Relaxed structures: In0.4375Al0.125Ga0.4375As/In0.25Ga0.75As0.8125P0.1875 on GaAs(001)

Each layer is strained to the substrate's lattice, and an alloy is one quasirandom cell.

A superlattice of the two layers (Al3As43Ga26In19P5), relaxed in r2SCAN:
96
Lattice="7.9917 0 0 0 7.9917 0 0 0 35.434" pbc="T T T"
In 7.975 0 0.701
Al 7.986 3.99 0.692
Ga 3.991 4.041 0.758
In 4 7.954 0.805
As 5.998 4.031 2.111
As 1.988 4.077 2.157
As 6.019 0.002 2.359
As 1.963 7.909 2.374
In 2.015 2.061 3.809
In 5.962 2.09 3.832
Ga 2 5.935 3.77
In 5.979 5.933 3.861
As 0.122 5.886 5.292
As 0.001 2.114 5.402
As 3.865 5.976 5.362
As 3.979 2.002 5.494
Ga 0.046 4.034 6.834
Ga 3.955 4.026 6.832
Ga 3.943 7.95 6.842
In 0.031 7.963 6.828
As 6 4.111 8.164
As 1.998 4.002 8.286
As 5.894 7.888 8.295
As 2.077 0.004 8.413
In 5.99 2.05 9.742
Ga 2.011 2.051 9.749
Al 5.986 5.95 9.735
Ga 2.009 5.95 9.748
As 0.002 5.901 11.138
As 3.998 5.882 11.14
As 0.116 2.089 11.253
As 3.891 2.107 11.252
Al 0.048 4.033 12.709
Ga 3.955 4.033 12.705
In 0.068 7.954 12.732
In 3.945 7.955 12.679
As 5.985 3.991 14.034
As 5.976 0.023 14.222
As 2.019 4.112 14.195
As 2.039 7.882 14.408
In 5.948 5.952 15.724
In 2.053 2.06 15.802
In 5.944 2.058 15.772
Ga 2.063 5.937 15.836
As 0.066 5.944 17.182
As 7.981 2.035 17.318
As 3.962 5.964 17.4
As 4.012 2.015 17.507
In 7.985 7.941 18.803
Ga 4.05 4.016 18.886
In 7.93 4.04 18.901
Ga 4.005 7.96 18.855
As 2.099 4.082 20.299
As 2.076 7.897 20.33
P 5.883 4.006 20.375
As 5.921 7.982 20.377
Ga 5.976 2.055 21.748
Ga 5.943 5.939 21.738
In 1.986 2.018 21.816
Ga 2.05 5.964 21.79
As 7.977 5.889 23.1
P 7.862 2.111 23.172
As 4.014 5.976 23.235
As 4.098 2.003 23.291
In 7.967 0.026 24.586
Ga 7.921 3.972 24.625
Ga 4.024 7.975 24.631
Ga 4.055 3.999 24.668
As 2.004 3.982 26.005
P 5.981 3.999 26.032
As 2.097 0.002 26.091
As 5.898 7.983 26.121
Ga 5.944 2.057 27.418
Ga 5.95 5.928 27.41
Ga 2.056 2.018 27.467
Ga 2.054 5.962 27.455
As 7.979 2.003 28.732
As 7.973 5.98 28.714
As 4.021 2.025 28.946
As 4.037 5.961 28.932
In 7.921 4.002 30.344
Ga 4.042 7.986 30.345
In 7.953 7.977 30.326
Ga 4.062 3.996 30.396
As 2.074 4.067 31.757
As 2.086 7.909 31.788
As 5.912 0.024 31.92
P 5.911 3.98 31.868
Ga 5.959 5.927 33.216
Ga 2.032 5.964 33.231
In 1.974 2.014 33.293
Ga 5.986 2.078 33.303
As 7.99 5.896 34.589
P 7.89 2.098 34.718
As 3.998 5.914 34.658
As 4.066 2.085 34.788
